Relaxed point defects in Si15Fe16Co32 (Im-3m)

Each is one defect in a periodic cell, named by the atoms that it adds and removes. Nearby atoms may have rearranged, and its site needn't be the most stable one. Unless it was free, the lattice is the bulk crystal's, which may come from another functional.

One interstitial H atom (Co32Fe16HSi15, net moment 92.9 μB), relaxed in r2SCAN with the lattice free:
64
Lattice="5.5815 5.5826 -5.5906 5.5815 5.583 5.5909 5.5815 -5.5826 5.5906" pbc="T T T"
Fe 5.583 5.561 -2.79
Co 4.184 4.178 -1.393
Co 6.981 4.178 -1.393
Co 6.98 6.975 -1.395
Si 2.775 2.769 -0.004
Fe 5.583 2.782 -0.003
Si 8.39 2.769 -0.004
Si 5.583 5.577 0
Fe 8.377 5.577 -0.004
Si 8.389 8.384 -0.005
H 11.164 0.318 1.038
Co 4.185 1.391 1.393
Co 6.981 1.391 1.393
Co 9.791 1.377 1.386
Co 12.538 1.377 1.386
Co 4.184 4.179 1.384
Co 6.981 4.179 1.384
Co 9.77 4.181 1.392
Co 6.981 6.976 1.382
Co 9.769 6.97 1.392
Co 9.775 9.774 1.389
Si 2.785 -0.004 2.784
Fe 5.583 -0.004 2.786
Si 8.38 -0.004 2.784
Fe 2.789 2.784 2.788
Si 5.583 2.799 2.799
Fe 8.377 2.784 2.788
Si 11.164 2.789 2.793
Fe 5.583 5.577 2.824
Si 8.361 5.578 2.797
Fe 11.164 5.579 2.787
Fe 8.376 8.372 2.785
Si 11.164 8.377 2.781
Co 4.186 -1.395 4.184
Co 6.979 -1.395 4.184
Co 4.186 1.385 4.185
Co 6.979 1.385 4.185
Co 9.767 1.393 4.195
Co 4.184 4.179 4.181
Co 6.981 4.179 4.181
Co 9.774 4.183 4.187
Co 12.555 4.183 4.187
Co 6.982 6.977 4.18
Co 9.774 6.975 4.184
Co 12.554 6.975 4.184
Fe 5.583 -2.817 5.562
Si 5.583 -0.004 5.584
Fe 8.37 -0.006 5.587
Fe 5.583 2.818 5.576
Si 8.358 2.802 5.586
Fe 11.164 2.79 5.587
Fe 8.346 5.576 5.571
Si 11.164 5.58 5.585
Fe 13.983 5.576 5.571
Co 6.977 -1.402 6.983
Co 6.978 1.387 6.982
Co 9.766 1.393 6.973
Co 6.972 4.192 6.979
Co 9.771 4.184 6.983
Co 12.557 4.184 6.983
Si 8.386 -0.005 8.388
Fe 8.37 2.789 8.376
Si 11.164 2.774 8.386
Co 9.765 1.394 9.77
